Relaxed structures from a DFT study of interstitial Au in SiC (P63mc)

They can include metastable forms and reference structures, such as a clean host or a free molecule. Learned potentials proposed many of the starting structures, and made any amorphous part.

A periodic cell (AuC48Si48, charge +1), relaxed in r2SCAN:
97
Lattice="0 0 10.0772 9.2335 5.3309 0 0 10.6619 0" pbc="T T T"
Si 7.623 7.998 0.02
Si 3.083 10.61 0.008
Si 9.179 10.706 0.007
Si 9.191 15.947 0.018
C 6.136 5.33 1.877
C 3.099 5.385 1.852
C 1.521 8 1.883
C 4.604 7.998 1.881
C 7.64 7.997 1.882
C 3.084 10.604 1.866
C 6.142 10.661 1.882
C 9.177 10.713 1.865
C 4.665 13.337 1.853
C 7.678 13.332 1.879
C 9.197 15.96 1.881
C 1.551 2.683 2.02
Si 1.522 4.612 2.376
Si 9.141 7.065 2.42
Si 3.207 12.357 2.375
Si 4.605 4.449 2.504
Si 7.654 4.429 2.525
Si 3.067 7.138 2.522
Si 6.114 7.096 2.524
Si 1.516 9.767 2.514
Si 4.621 9.755 2.526
Si 7.669 9.774 2.514
Si 6.167 12.43 2.523
Si 9.208 12.469 2.526
Si 1.711 2.776 3.901
C 1.547 4.576 4.254
C 9.043 7.009 4.279
C 3.188 12.396 4.253
C 4.593 4.44 4.397
C 3.052 7.124 4.412
C 6.084 7.1 4.413
C 1.51 9.775 4.408
C 4.593 9.771 4.416
C 7.673 9.764 4.408
C 6.146 12.425 4.412
C 9.21 12.436 4.416
C 7.641 15.063 4.413
Si 4.618 2.668 5.016
Si 3.071 5.348 5.016
Si 6.125 5.325 5.033
Si 1.514 7.993 5.039
Si 4.573 8.004 5.04
Si 7.598 7.992 5.022
Si 3.05 10.666 5.021
Si 6.131 10.658 5.038
Si 9.214 10.652 5.021
Si 7.669 13.303 5.039
Si 9.172 15.928 5.021
Au 0.948 2.333 5.882
C 4.591 2.662 6.909
C 3.051 5.327 6.908
C 6.126 5.325 6.915
C 1.509 7.989 6.923
C 4.582 7.996 6.917
C 3.056 10.659 6.924
C 6.126 10.657 6.921
C 9.21 10.66 6.924
C 7.666 13.315 6.915
C 9.194 15.961 6.949
C 7.639 7.994 6.951
Si 6.14 3.551 7.539
Si 4.596 6.224 7.538
Si 3.051 8.869 7.545
Si 7.658 11.553 7.543
Si 3.149 3.606 7.65
Si 1.518 6.215 7.553
Si 7.655 6.207 7.57
Si 6.103 8.885 7.56
Si 4.595 11.55 7.553
Si 9.197 14.186 7.561
C 1.575 2.697 7.699
Si 9.127 8.961 7.71
Si 1.542 11.434 7.71
C 6.16 3.564 9.429
C 1.518 6.209 9.449
C 4.617 6.235 9.428
C 3.06 8.861 9.435
C 6.114 8.895 9.447
C 4.589 11.556 9.448
C 7.655 11.563 9.434
C 9.213 14.19 9.448
C 3.159 3.612 9.538
C 7.682 6.222 9.46
C 9.124 8.935 9.573
C 1.521 11.446 9.573
Si 1.528 2.67 9.724
Si 6.14 5.334 10.064
Si 3.093 5.372 10.071
Si 1.52 7.986 10.069
Si 4.596 7.995 10.067
Si 6.128 10.665 10.068
Si 4.65 13.338 10.072
Si 7.674 13.326 10.065

A periodic cell (AuC48Si48, charge +3, net moment 2 μB), relaxed in HSE06:
97
Lattice="0 0 10.0772 9.2335 5.3309 0 0 10.6619 0" pbc="T T T"
Si 4.6 2.667 0.011
Si 6.118 5.303 0.018
Si 3.086 5.35 0.008
Si 1.536 8.028 0.015
Si 4.575 7.999 0.013
Si 3.058 10.659 0.012
Si 7.662 13.344 0.014
Si 9.212 15.962 0.008
Si 9.101 8.963 1.372
C 0.198 5.378 1.784
C 7.73 7.798 1.795
C 5.846 10.82 1.782
C 1.425 2.719 1.893
C 4.542 2.706 1.899
C 6.152 5.328 1.904
C 3.14 5.365 1.895
C 1.523 7.983 1.902
C 4.607 8.014 1.898
C 2.985 10.686 1.899
C 7.662 13.303 1.899
C 9.216 15.912 1.895
Si 4.629 4.462 2.546
Si 3.076 7.133 2.542
Si 6.122 7.098 2.546
Si 1.512 9.735 2.545
Si 4.524 9.785 2.541
Si 9.212 12.441 2.541
Si 6.094 12.487 2.544
Si 7.661 15.071 2.544
Si 3.05 1.777 2.552
Si 1.688 4.561 2.623
Si 9.199 6.91 2.633
Au 7.407 9.859 2.73
C 3.032 1.791 4.428
C 4.597 4.45 4.426
C 7.671 4.433 4.429
C 3.062 7.112 4.427
C 6.144 7.11 4.432
C 1.51 9.768 4.426
C 4.576 9.785 4.431
C 6.114 12.445 4.432
C 9.212 12.425 4.429
C 1.529 4.458 4.46
C 9.205 7.093 4.466
C 7.68 9.766 4.774
Si 1.523 7.996 5.047
Si 4.595 8.005 5.048
Si 7.665 13.32 5.049
Si 1.513 2.672 5.074
Si 4.585 2.681 5.052
Si 6.136 5.323 5.051
Si 0.01 5.358 5.12
Si 3.087 5.352 5.072
Si 7.662 7.955 5.128
Si 3.037 10.663 5.051
Si 6.081 10.69 5.101
Si 9.209 15.955 5.071
C 4.584 2.673 6.932
C 3.075 5.338 6.942
C 6.13 5.323 6.93
C 1.522 8.007 6.926
C 4.596 8.001 6.933
C 3.044 10.669 6.931
C 7.67 13.327 6.934
C 9.215 15.975 6.942
C 1.505 2.673 6.972
C 0.002 5.343 7.013
C 7.675 7.969 7.019
C 6.113 10.676 6.982
Si 1.511 0.874 7.559
Si 3.066 3.569 7.558
Si 6.129 3.551 7.561
Si 4.611 6.227 7.567
Si 7.671 6.166 7.558
Si 1.565 6.252 7.552
Si 3.058 8.893 7.56
Si 6.113 8.888 7.563
Si 9.206 8.891 7.567
Si 4.563 11.57 7.563
Si 7.663 11.569 7.563
Si 9.215 14.201 7.567
C 7.668 6.139 9.431
C 1.591 6.271 9.422
C 4.566 11.57 9.442
C 6.125 3.546 9.461
C 3.071 3.574 9.459
C 4.612 6.227 9.464
C 3.062 8.901 9.459
C 6.11 8.888 9.459
C 1.51 11.532 9.458
C 7.665 11.571 9.46
C 9.215 14.203 9.465
C 9.198 8.896 9.571
Si 1.611 2.612 10.005
Si 0.038 5.512 9.962
Si 7.546 7.87 9.957
Si 6.106 10.681 10.038

A periodic cell (AuC48Si48, charge +2, net moment 1 μB), relaxed in HSE06:
97
Lattice="0 0 10.0772 9.2335 5.3309 0 0 10.6619 0" pbc="T T T"
Si 1.514 6.054 1.331
C 3.23 5.507 1.716
C 9.049 10.833 1.723
C 1.518 2.347 1.782
C 4.569 2.657 1.873
C 6.133 5.34 1.875
C 1.521 7.875 1.856
C 4.675 8.043 1.864
C 7.708 7.989 1.874
C 3.075 10.583 1.88
C 6.149 10.67 1.873
C 7.595 13.375 1.866
C 9.203 15.912 1.882
Si 4.592 4.435 2.508
Si 7.639 4.451 2.516
Si 9.21 7.04 2.526
Si 6.173 7.108 2.513
Si 1.521 9.753 2.525
Si 4.636 9.783 2.517
Si 7.687 9.766 2.507
Si 3.065 12.375 2.528
Si 6.098 12.438 2.512
Si 3.243 7.185 2.582
Si 9.026 12.511 2.579
Au 1.598 4.211 2.714
C 4.587 4.435 4.399
C 3.075 7.084 4.423
C 6.147 7.096 4.399
C 9.221 7.069 4.415
C 1.52 9.729 4.402
C 4.605 9.755 4.399
C 7.688 9.766 4.397
C 3.051 12.398 4.418
C 6.126 12.427 4.399
C 9.197 12.416 4.421
C 7.669 15.085 4.398
C 1.514 4.394 4.749
Si 4.584 2.646 5.018
Si 6.139 5.319 5.015
Si 1.52 7.965 5.033
Si 4.627 7.992 5.034
Si 7.691 7.978 5.017
Si 3.067 10.63 5.029
Si 6.136 10.65 5.013
Si 7.648 13.323 5.034
Si 9.208 15.962 5.027
Si 1.519 2.607 5.099
Si 3.072 5.303 5.087
Si 9.199 10.635 5.084
C 6.151 5.316 6.895
C 1.522 7.965 6.937
C 4.613 7.993 6.906
C 7.681 7.98 6.905
C 3.059 10.631 6.912
C 6.125 10.646 6.893
C 4.594 13.312 6.906
C 7.662 13.326 6.906
C 9.217 15.962 6.91
C 1.522 2.598 6.979
C 3.087 5.331 6.983
C 9.189 10.662 6.982
Si 3.062 3.518 7.539
Si 6.125 3.55 7.536
Si 1.522 6.192 7.53
Si 4.65 6.229 7.518
Si 7.687 6.202 7.534
Si 9.216 8.848 7.537
Si 3.078 8.869 7.529
Si 6.152 8.879 7.534
Si 4.592 11.534 7.532
Si 7.627 11.56 7.515
Si 9.2 14.2 7.528
Si 1.522 11.496 7.561
C 3.072 3.53 9.434
C 6.126 3.558 9.434
C 7.697 6.207 9.434
C 4.689 6.254 9.383
C 3.083 8.878 9.431
C 6.154 8.889 9.432
C 9.204 8.861 9.434
C 1.523 11.505 9.439
C 4.583 11.539 9.433
C 7.588 11.583 9.379
C 9.195 14.207 9.43
C 1.52 6.198 9.527
Si 3.248 5.294 9.918
Si 9.025 10.623 9.924
Si 1.52 2.635 10.039
Si 1.522 8.088 9.977
Si 6.174 5.327 10.065
Si 9.215 5.322 10.074
Si 4.632 8.004 10.054
Si 7.672 7.971 10.066
Si 3.063 10.655 10.073
Si 6.103 10.657 10.064
Si 4.603 13.304 10.066
Si 7.645 13.332 10.056

A periodic cell (AuC48Si48, charge +1), relaxed in HSE06:
97
Lattice="0 0 10.0772 9.2335 5.3309 0 0 10.6619 0" pbc="T T T"
Si 1.495 2.618 0.019
Si 1.486 8.043 0.007
Si 9.161 10.665 0.019
Si 4.621 13.275 0.008
C 1.502 2.633 1.882
C 6.204 5.339 1.853
C 9.219 5.334 1.88
C 1.482 8.049 1.865
C 7.675 7.996 1.879
C 4.638 8.051 1.853
C 3.06 10.666 1.883
C 6.142 10.664 1.879
C 9.177 10.663 1.881
C 4.624 13.269 1.865
C 7.68 13.326 1.883
C 3.091 5.35 2.037
Si 1.447 4.401 2.419
Si 4.746 4.36 2.375
Si 3.061 7.279 2.375
Si 3.056 1.772 2.512
Si 6.144 7.112 2.502
Si 9.193 7.094 2.523
Si 1.515 9.803 2.527
Si 4.605 9.805 2.523
Si 7.653 9.763 2.523
Si 6.159 12.42 2.527
Si 9.208 12.44 2.512
Si 7.706 15.095 2.523
Si 3.247 5.44 3.912
C 1.353 4.346 4.28
C 4.723 4.402 4.256
C 3.086 7.238 4.256
C 3.049 1.777 4.406
C 6.132 7.106 4.396
C 9.182 7.07 4.412
C 1.515 9.77 4.418
C 4.591 9.789 4.413
C 7.626 9.765 4.412
C 6.131 12.437 4.418
C 9.209 12.431 4.406
C 7.686 15.091 4.412
Si 1.48 2.602 5.02
Si 4.587 2.671 5.02
Si 6.157 5.334 5.015
Si 1.519 7.984 5.02
Si 4.611 8.013 5.016
Si 7.664 7.99 5.034
Si 3.053 10.657 5.038
Si 6.114 10.668 5.038
Si 9.139 10.659 5.019
Si 7.668 13.324 5.038
Si 9.208 15.97 5.038
Au 2.483 4.996 5.877
C 1.5 2.635 6.949
C 4.593 2.664 6.924
C 6.13 5.327 6.909
C 9.205 5.318 6.915
C 1.516 7.993 6.924
C 4.591 7.993 6.91
C 7.667 7.991 6.917
C 3.05 10.655 6.922
C 6.122 10.661 6.915
C 9.179 10.66 6.949
C 7.665 13.323 6.922
Si 7.68 6.216 7.539
Si 6.137 8.89 7.539
Si 4.593 11.535 7.544
Si 9.198 14.218 7.544
Si 6.133 3.554 7.555
Si 4.685 6.269 7.649
Si 3.058 8.882 7.554
Si 9.196 8.874 7.572
Si 1.503 11.52 7.559
Si 7.641 11.55 7.559
Si 3.079 3.435 7.713
C 3.107 5.359 7.693
Si 1.428 6.296 7.713
C 6.128 3.558 9.45
C 7.7 6.228 9.428
C 3.058 8.875 9.45
C 6.157 8.901 9.428
C 1.518 11.525 9.447
C 4.597 11.527 9.434
C 7.653 11.561 9.447
C 9.194 14.227 9.434
C 4.697 6.276 9.537
C 9.22 8.888 9.462
C 3.058 3.452 9.574
C 1.431 6.27 9.574
Si 3.067 5.336 9.712
Si 6.19 5.341 10.071
Si 9.213 5.329 10.065
Si 4.633 8.038 10.071
Si 7.678 7.998 10.064
Si 3.058 10.653 10.069
Si 6.134 10.662 10.065
Si 7.668 13.331 10.069

A periodic cell (AuC48Si48, net moment 1 μB), relaxed in HSE06:
97
Lattice="0 0 10.0772 9.2335 5.3309 0 0 10.6619 0" pbc="T T T"
Si 3.09 5.346 0.016
Si 9.231 10.664 0.003
C 7.633 8.024 1.824
C 9.222 15.951 1.83
C 1.522 2.651 1.895
C -0.001 5.327 1.887
C 3.082 5.337 1.894
C 6.163 5.337 1.881
C 1.534 7.982 1.868
C 4.605 7.991 1.867
C 3.083 10.645 1.861
C 6.152 10.662 1.88
C 4.661 13.346 1.858
C 7.697 13.311 1.873
Si 9.091 7.061 2.427
Si 3.155 12.431 2.449
Si 1.54 4.441 2.512
Si 4.626 4.452 2.509
Si 3.071 7.116 2.51
Si 6.134 7.11 2.516
Si 1.531 9.752 2.482
Si 4.622 9.758 2.5
Si 7.689 9.773 2.506
Si 6.166 12.431 2.522
Si 9.229 12.433 2.514
Si 7.681 15.079 2.503
C 8.681 6.832 4.224
C 3.413 12.326 4.32
Au 1.412 1.45 4.446
C 4.621 4.47 4.397
C 1.56 4.632 4.392
C 6.067 7.103 4.409
C 3.067 7.169 4.4
C 1.521 9.728 4.385
C 4.675 9.714 4.392
C 7.704 9.766 4.403
C 6.174 12.403 4.414
C 9.224 12.442 4.407
C 7.584 14.963 4.393
Si 6.141 5.334 5.021
Si 3.136 5.436 5.031
Si 1.52 7.983 5.032
Si 4.598 7.988 5.037
Si 7.594 7.995 5.031
Si 3.197 10.567 5.048
Si 6.169 10.65 5.028
Si 9.217 10.684 5.038
Si 7.676 13.255 5.039
Si 9.023 15.843 5.049
Si 4.69 2.708 5.072
Si 2.098 3.249 5.407
C 0.001 5.342 6.926
C 6.158 5.337 6.915
C 9.21 5.319 6.919
C 3.092 5.364 6.939
C 1.54 7.999 6.918
C 4.617 8.004 6.921
C 7.696 8.004 6.92
C 3.097 10.661 6.92
C 6.162 10.663 6.916
C 7.703 13.318 6.923
C 4.654 13.338 6.962
C 1.567 2.735 7.087
Si 1.542 0.896 7.529
Si 6.152 8.894 7.545
Si 3.147 3.596 7.643
Si 1.544 6.23 7.563
Si 4.632 6.238 7.563
Si 7.689 6.229 7.55
Si 0.002 8.872 7.553
Si 3.079 8.88 7.556
Si 9.219 8.91 7.578
Si 4.637 11.557 7.561
Si 7.695 11.551 7.56
Si 6.188 14.225 7.563
C 6.182 3.569 9.446
C 7.698 6.229 9.437
C 0.006 8.87 9.432
C 3.075 8.879 9.44
C 6.14 8.898 9.426
C 1.541 11.548 9.43
C 7.695 11.549 9.449
C 4.621 11.558 9.45
C 3.109 3.572 9.508
C 1.543 6.213 9.452
C 4.629 6.225 9.451
C 9.222 8.895 9.462
Si 7.67 8.013 10.043
Si 0.001 10.646 10.039
Si 1.538 2.671 10.072
Si 6.168 5.341 10.074
Si 1.538 7.988 10.064
Si 4.615 8 10.064
Si 3.078 10.656 10.055
Si 6.154 10.664 10.071
Si 4.652 13.34 10.071
Si 7.703 13.323 10.069

A periodic cell (AuC48Si48, charge -1), relaxed in HSE06:
97
Lattice="0 0 10.0772 9.2335 5.3309 0 0 10.6619 0" pbc="T T T"
Si 4.672 2.698 0.034
Si 3.148 5.34 0.034
Si 1.565 7.952 0.044
Si 6.142 10.685 0.044
Si 0.016 5.327 0.058
Si 6.181 5.329 0.066
Si 4.595 8.008 0.053
Si 7.534 8.107 0.117
Si 0.028 10.443 0.119
Si 3.095 10.655 0.058
Si 7.707 13.279 0.053
Au 1.837 2.834 0.306
C 0.021 5.326 1.944
C 3.107 5.333 1.943
C 6.174 5.327 1.941
C 1.558 7.984 1.933
C 4.625 7.998 1.937
C 3.097 10.659 1.944
C 6.169 10.661 1.932
C 4.645 13.328 1.942
C 7.712 13.31 1.937
C 7.686 8.002 1.959
C 0.014 10.628 1.96
C 1.535 2.647 2.325
Si 1.561 4.445 2.619
Si 4.629 4.434 2.575
Si 0.018 7.101 2.568
Si 3.096 7.099 2.57
Si 6.147 7.098 2.576
Si 9.232 7.092 2.612
Si 1.572 9.757 2.579
Si 4.634 9.77 2.568
Si 7.71 9.787 2.579
Si 3.104 12.434 2.618
Si 6.17 12.435 2.569
Si 7.694 15.079 2.576
C 6.149 7.09 4.45
C 7.69 15.084 4.449
C 4.629 4.434 4.466
C 1.556 4.488 4.505
C 0.019 7.12 4.455
C 3.094 7.117 4.455
C 9.204 7.075 4.501
C 1.566 9.769 4.459
C 4.649 9.76 4.455
C 7.717 9.776 4.459
C 3.138 12.408 4.505
C 6.184 12.425 4.455
Si 1.566 2.666 5.047
Si 3.098 5.347 5.093
Si 6.165 5.321 5.094
Si 0.019 5.351 5.089
Si 1.559 7.996 5.088
Si 4.63 7.991 5.086
Si 7.678 7.987 5.066
Si 3.119 10.645 5.088
Si 6.179 10.656 5.087
Si 4.654 13.313 5.092
Si 7.71 13.317 5.086
Si 9.231 15.959 5.066
C 1.598 2.684 6.935
C 7.643 8.018 6.915
C 0.006 10.582 6.914
C 6.193 5.336 6.979
C 0.008 5.358 6.957
C 3.112 5.358 6.955
C 1.562 7.98 6.975
C 4.622 7.992 6.971
C 3.119 10.631 6.956
C 6.166 10.667 6.975
C 4.67 13.319 6.954
C 7.707 13.31 6.97
Si 9.202 8.889 7.498
Si 1.542 11.496 7.497
Si 3.144 3.577 7.558
Si 1.566 6.203 7.598
Si 4.654 6.223 7.61
Si 7.777 6.251 7.565
Si 0.014 8.845 7.587
Si 3.093 8.872 7.61
Si 6.142 8.894 7.587
Si 7.705 11.545 7.609
Si 4.63 11.559 7.597
Si 6.191 14.22 7.609
Si 0.21 1.88 9.118
C 3.387 3.717 9.348
C 8.979 8.979 9.395
C 1.507 11.259 9.395
C 1.57 6.188 9.495
C 7.77 6.247 9.516
C 4.687 6.271 9.507
C 0.003 8.767 9.491
C 3.079 8.865 9.506
C 6.069 8.924 9.491
C 7.692 11.537 9.505
C 4.617 11.57 9.495
C 6.248 14.226 9.506

A periodic cell (AuC48Si48, net moment 1 μB), relaxed in HSE06:
97
Lattice="0 0 10.0772 9.2335 5.3309 0 0 10.6619 0" pbc="T T T"
Si 1.5 2.633 0.017
Si 3.07 5.338 0.001
Si 7.673 7.995 0.004
Si 9.177 10.662 0.016
C 6.205 5.317 1.835
C 4.62 8.063 1.834
C 1.493 2.629 1.877
C 9.209 5.334 1.88
C 7.646 7.98 1.895
C 1.448 8.051 1.856
C 3.046 10.661 1.889
C 6.136 10.656 1.879
C 9.169 10.657 1.876
C 4.609 13.238 1.856
C 7.669 13.316 1.888
C 3.067 5.335 2
Si 4.766 4.313 2.373
Si 3.031 7.319 2.373
Si 3.033 1.767 2.52
Si 1.435 4.394 2.484
Si 6.086 7.079 2.519
Si 9.181 7.092 2.532
Si 1.498 9.803 2.531
Si 4.598 9.808 2.521
Si 7.645 9.754 2.533
Si 6.151 12.406 2.531
Si 9.193 12.421 2.52
Si 7.705 15.086 2.521
Si 3.77 5.742 3.858
C 1.189 4.251 4.272
C 4.838 4.332 4.259
C 3.083 7.372 4.259
C 3.03 1.781 4.412
C 9.157 7.036 4.423
C 6.111 7.093 4.419
C 1.509 9.773 4.423
C 4.591 9.827 4.415
C 7.584 9.76 4.423
C 6.13 12.43 4.423
C 9.204 12.412 4.412
C 7.719 15.071 4.414
Si 1.445 2.603 5.034
Si 4.578 2.647 5.042
Si 6.218 5.306 5.04
Si 1.494 7.988 5.042
Si 7.659 7.987 5.041
Si 4.617 8.078 5.04
Si 9.122 10.628 5.033
Si 3.041 10.666 5.039
Si 6.108 10.678 5.047
Si 7.671 13.309 5.038
Si 9.214 15.96 5.047
Au 2.56 5.042 5.517
C 4.577 2.666 6.938
C 6.132 5.319 6.926
C 9.207 5.315 6.927
C 1.511 7.979 6.938
C 4.587 7.998 6.926
C 7.665 7.99 6.924
C 3.044 10.657 6.924
C 6.12 10.664 6.927
C 7.663 13.317 6.923
C 1.501 2.648 6.955
C 9.191 10.655 6.954
C 3.081 5.343 7.411
Si 7.678 6.215 7.547
Si 6.135 8.889 7.547
Si 9.199 14.207 7.55
Si 1.505 0.875 7.564
Si 6.127 3.543 7.557
Si 4.626 6.235 7.626
Si 3.046 8.881 7.556
Si 9.2 8.877 7.573
Si 4.583 11.541 7.551
Si 7.657 11.544 7.563
Si 3.054 3.523 7.673
Si 1.492 6.231 7.673
C 6.124 3.548 9.449
C 7.692 6.228 9.431
C 3.047 8.877 9.449
C 6.153 8.894 9.432
C 1.516 11.53 9.449
C 4.589 11.523 9.438
C 7.656 11.557 9.449
C 9.186 14.223 9.437
C 4.647 6.247 9.523
C 9.212 8.883 9.466
C 3.056 3.507 9.561
C 1.478 6.241 9.56
Si 6.176 5.335 10.056
Si 9.209 5.329 10.07
Si 1.479 8.024 10.069
Si 4.62 8.028 10.055
Si 3.049 10.65 10.075
Si 6.132 10.658 10.069
Si 4.602 13.279 10.069
Si 7.661 13.325 10.074

A periodic cell (AuC48Si48, charge +3), relaxed in HSE06:
97
Lattice="0 0 10.0772 9.2335 5.3309 0 0 10.6619 0" pbc="T T T"
Si 4.607 2.667 0.026
Si 6.12 5.297 0.013
Si 1.541 8.02 0.007
Si 4.58 7.995 0.019
Si 3.061 10.651 0.028
Si 7.666 13.341 0.015
Si 9.214 15.952 0.007
Si 9.098 8.932 1.322
C 0.205 5.387 1.712
C 7.766 7.778 1.767
C 1.434 2.713 1.878
C 4.553 2.708 1.909
C 6.156 5.335 1.9
C 3.13 5.366 1.886
C 1.544 7.985 1.896
C 4.623 8.021 1.906
C 0 10.562 1.894
C 3.012 10.683 1.912
C 5.916 10.796 1.864
C 7.665 13.309 1.901
Si 4.632 4.465 2.546
Si 3.086 7.132 2.543
Si 6.151 7.115 2.533
Si 1.527 9.732 2.547
Si 9.225 12.456 2.526
Si 7.666 15.075 2.54
Si 3.058 1.776 2.557
Si 1.686 4.537 2.607
Si 9.199 6.898 2.608
Si 4.547 9.78 2.576
Si 6.103 12.491 2.577
Au 7.659 10.077 2.788
C 3.023 1.792 4.432
C 7.662 4.436 4.425
C 1.497 4.458 4.445
C 4.581 4.451 4.425
C 3.053 7.114 4.426
C 6.128 7.108 4.421
C 9.185 7.101 4.449
C 1.502 9.772 4.427
C 9.204 12.433 4.419
C 4.564 9.788 4.456
C 6.099 12.452 4.459
C 7.562 9.775 4.773
Si 6.124 5.324 5.043
Si 1.516 8.001 5.044
Si 1.495 2.668 5.064
Si 4.571 2.684 5.066
Si 3.068 5.351 5.061
Si 4.587 8.004 5.053
Si 7.63 7.963 5.109
Si 3.026 10.667 5.064
Si 9.199 10.694 5.104
Si 7.655 13.327 5.052
Si 9.198 15.964 5.065
Si 6.045 10.704 5.159
C 4.574 2.67 6.949
C 3.064 5.334 6.93
C 6.119 5.32 6.922
C 1.517 8.007 6.92
C 4.59 7.999 6.938
C 3.039 10.671 6.948
C 7.665 13.326 6.936
C 9.209 15.975 6.936
C 1.498 2.671 6.964
C 7.662 7.971 7.004
C 6.077 10.689 7.026
C 9.209 10.667 6.995
Si 1.555 6.25 7.529
Si 7.662 6.163 7.543
Si 9.195 8.88 7.55
Si 1.504 0.873 7.558
Si 3.058 3.568 7.556
Si 6.123 3.55 7.563
Si 4.603 6.224 7.563
Si 3.053 8.892 7.564
Si 6.105 8.892 7.572
Si 4.554 11.571 7.607
Si 7.64 11.57 7.568
Si 9.21 14.201 7.564
C 7.668 6.118 9.411
C 1.6 6.269 9.394
C 6.128 3.539 9.462
C 3.077 3.568 9.456
C 4.614 6.223 9.462
C 3.067 8.897 9.463
C 6.122 8.876 9.472
C 9.208 8.881 9.537
C 1.515 11.523 9.459
C 4.579 11.559 9.499
C 7.672 11.566 9.463
C 9.22 14.195 9.461
Si 0.052 5.499 9.915
Si 1.621 2.604 9.993
Si 7.554 7.838 9.954
Si 3.087 5.347 10.074
Si 6.138 10.659 10.075

A periodic cell (AuC48Si48, charge +3, net moment 2 μB), relaxed in DD-RSH-CAM:
97
Lattice="0 0 10.0772 9.2335 5.3309 0 0 10.6619 0" pbc="T T T"
Si 4.599 2.668 0.01
Si 6.118 5.303 0.017
Si 3.084 5.35 0.008
Si 1.536 8.028 0.015
Si 4.575 7.999 0.013
Si 3.058 10.66 0.01
Si 7.662 13.344 0.014
Si 9.212 15.963 0.008
Si 9.1 8.963 1.372
C 0.201 5.377 1.783
C 7.732 7.794 1.793
C 5.833 10.828 1.776
C 1.425 2.719 1.892
C 4.541 2.707 1.898
C 6.154 5.328 1.904
C 3.142 5.365 1.895
C 1.523 7.982 1.901
C 4.608 8.014 1.898
C 2.983 10.686 1.898
C 7.662 13.302 1.899
C 9.217 15.91 1.895
Si 4.63 4.463 2.546
Si 3.076 7.132 2.542
Si 6.124 7.098 2.546
Si 1.511 9.734 2.545
Si 4.521 9.785 2.541
Si 9.212 12.439 2.541
Si 6.093 12.489 2.544
Si 7.662 15.07 2.544
Si 3.049 1.777 2.553
Si 1.689 4.56 2.622
Si 9.2 6.909 2.632
Au 7.401 9.866 2.738
C 3.033 1.79 4.428
C 4.598 4.45 4.426
C 7.671 4.432 4.429
C 3.063 7.112 4.427
C 6.145 7.11 4.432
C 1.51 9.767 4.425
C 4.577 9.785 4.43
C 6.115 12.445 4.432
C 9.212 12.424 4.429
C 1.53 4.458 4.46
C 9.205 7.092 4.466
C 7.681 9.765 4.794
Si 6.137 5.323 5.05
Si 1.524 7.996 5.046
Si 4.595 8.005 5.048
Si 7.666 13.32 5.049
Si 1.513 2.672 5.072
Si 4.585 2.681 5.051
Si 0.012 5.358 5.122
Si 3.088 5.352 5.071
Si 7.664 7.953 5.13
Si 3.037 10.663 5.05
Si 6.08 10.691 5.103
Si 9.21 15.955 5.071
C 4.584 2.674 6.931
C 3.075 5.338 6.941
C 6.13 5.323 6.929
C 1.523 8.007 6.925
C 4.596 8.001 6.933
C 3.044 10.668 6.93
C 7.671 13.327 6.934
C 9.215 15.975 6.941
C 1.505 2.673 6.971
C 0.003 5.344 7.014
C 7.674 7.968 7.02
C 6.112 10.676 6.985
Si 1.511 0.874 7.558
Si 3.066 3.569 7.558
Si 6.129 3.551 7.561
Si 4.611 6.227 7.567
Si 7.671 6.164 7.557
Si 1.566 6.252 7.552
Si 3.058 8.893 7.559
Si 6.113 8.888 7.564
Si 9.207 8.891 7.567
Si 4.562 11.571 7.562
Si 7.664 11.57 7.564
Si 9.215 14.201 7.568
C 7.668 6.138 9.43
C 1.592 6.272 9.421
C 4.565 11.571 9.44
C 6.125 3.546 9.461
C 3.071 3.574 9.458
C 4.612 6.226 9.464
C 3.062 8.901 9.459
C 6.11 8.888 9.46
C 1.51 11.532 9.457
C 7.665 11.571 9.46
C 9.215 14.203 9.465
C 9.198 8.896 9.571
Si 1.61 2.612 10.005
Si 0.039 5.511 9.962
Si 7.547 7.87 9.957
Si 6.105 10.681 10.036
